Relaxed structures from a DFT study of these cases:
- the reaction Zn* + en(g) → Zn(en)* (en = ethylenediamine) at a top Zn atom (originally bonded to 4 Cl) on δ-ZnCl2(100)
- the reaction Zn(en)* + 2 Cl* → Zn vacancy + ZnCl2(en)(g) (en = ethylenediamine) at a top Zn atom (originally bonded to 4 Cl) on δ-ZnCl2(100)
- a top Zn atom (originally bonded to 4 Cl) carrying 1 en (en = ethylenediamine) on δ-ZnCl2(100)
- the etch reaction ZnCl2(s) + en(g) → ZnCl2(en)(g) (en = ethylenediamine) of bulk ZnCl2 (Pna21)
- the reaction Zn* + 2 Cl* + en(g) → Zn vacancy + ZnCl2(en)(g) (en = ethylenediamine) at a top Zn atom (originally bonded to 4 Cl) on δ-ZnCl2(100)
- the reaction Zn* + 2 Cl* → Zn vacancy + ZnCl2(g) at a top Zn atom (originally bonded to 4 Cl) on δ-ZnCl2(100)
- the vacancy left by removing a top Zn atom (originally bonded to 4 Cl) and 2 Cl on δ-ZnCl2(100)

They can include metastable forms and reference structures, such as a clean host or a free molecule. Learned potentials proposed many of the starting structures, and made any amorphous part.

A slab (46 Cl and 23 Zn atoms), relaxed in r2SCAN+rVV10 with the first 25 atoms held:
69
Lattice="14.2558 0 0 6.3256 12.7756 0 0 0 30" pbc="T T F"
Cl 6.195 4.799 6
Cl 2.006 2.344 6.452
Cl 12.91 4.214 7.251
Cl 17.442 6.959 7.283
Cl 15.6 10.086 7.442
Zn 5.166 5.854 7.519
Cl 10.482 6.869 7.508
Cl 8.412 10.094 7.647
Cl 7.174 0.684 7.755
Zn 14.795 3.113 7.762
Cl 14.066 0.387 8.644
Zn 17.054 8.763 8.643
Zn 15.07 12.024 8.582
Zn 12.102 5.801 8.713
Zn 9.831 8.683 8.748
Cl 10.554 0.621 8.873
Cl 4.771 3.65 9.021
Cl 8.427 3.988 9.052
Cl 6.236 7.026 9.148
Cl 18.858 10.069 9.106
Zn 7.963 11.846 9.054
Zn 6.776 2.445 9.185
Cl 13.71 7.322 9.242
Cl 11.514 10.148 9.256
Cl 3.399 0.429 9.473
Cl 15.623 4.049 9.627
Zn 18.575 12.197 9.799
Zn 3.029 2.587 10.103
Zn 7.877 5.872 10.242
Zn 12.913 8.966 10.579
Cl 11.373 4.923 10.688
Cl 9.246 7.667 10.691
Cl 16.536 7.836 10.676
Cl 14.393 11.148 10.698
Cl 7.607 10.845 11.066
Cl 6.525 1.779 11.337
Cl 13.898 2.189 11.764
Cl 10.03 2.048 11.999
Cl 18.726 12.068 12.049
Zn 13.05 12.475 12.149
Zn 11.967 3.273 12.218
Cl 7.165 5.081 12.244
Cl 3.266 2.783 12.347
Cl 5.517 8.478 12.332
Cl 14.297 5.663 12.405
Cl 11 11.599 12.526
Zn 17.553 8.208 12.684
Cl 12.732 8.656 12.722
Zn 8.745 11.461 12.927
Zn 1.268 2.342 13.363
Cl 16.323 9.869 13.644
Zn 12.464 6.308 13.761
Cl 10.202 6.748 13.874
Zn 9.379 1.598 14.114
Cl 3.227 6.453 14.141
Zn 17.945 11.369 14.114
Cl 14.117 12.691 14.117
Cl 1.405 0.229 14.212
Zn 8.375 5.451 14.156
Cl 12.027 3.978 14.327
Zn 6.541 8.749 14.347
Cl 8.624 9.642 14.277
Zn 15.37 5.723 14.422
Cl 11.086 0.512 15.205
Cl 8.53 3.414 15.2
Cl 15.489 3.595 15.231
Cl 6.899 6.75 15.389
Cl 5.214 10.287 15.426
Cl 13.794 6.886 15.575
